Relaxed crystal structures

PbBiO2I2 (P4/mmm), relaxed in r2SCAN+rVV10:
{"group": "P4/mmm", "cell": {"a": 4.053, "c": 19.183}, "sites": [["I", "1a", 0, 0, 0], ["Bi", "2h", 0.5, 0.5, 0.1177], ["O", "4i", 0, 0.5, 0.1708], ["Pb", "2g", 0, 0, 0.2416], ["I", "2h", 0.5, 0.5, 0.3487], ["I", "1d", 0.5, 0.5, 0.5]]}

Tl2Bi3O4Br3 (P4/mmm), relaxed in r2SCAN+rVV10:
{"group": "P4/mmm", "cell": {"a": 3.934, "c": 17.14}, "sites": [["Bi", "1a", 0, 0, 0], ["O", "4i", 0, 0.5, 0.0863], ["Bi", "2h", 0.5, 0.5, 0.1488], ["Br", "2g", 0, 0, 0.2697], ["Tl", "2h", 0.5, 0.5, 0.3845], ["Br", "1b", 0, 0, 0.5]]}
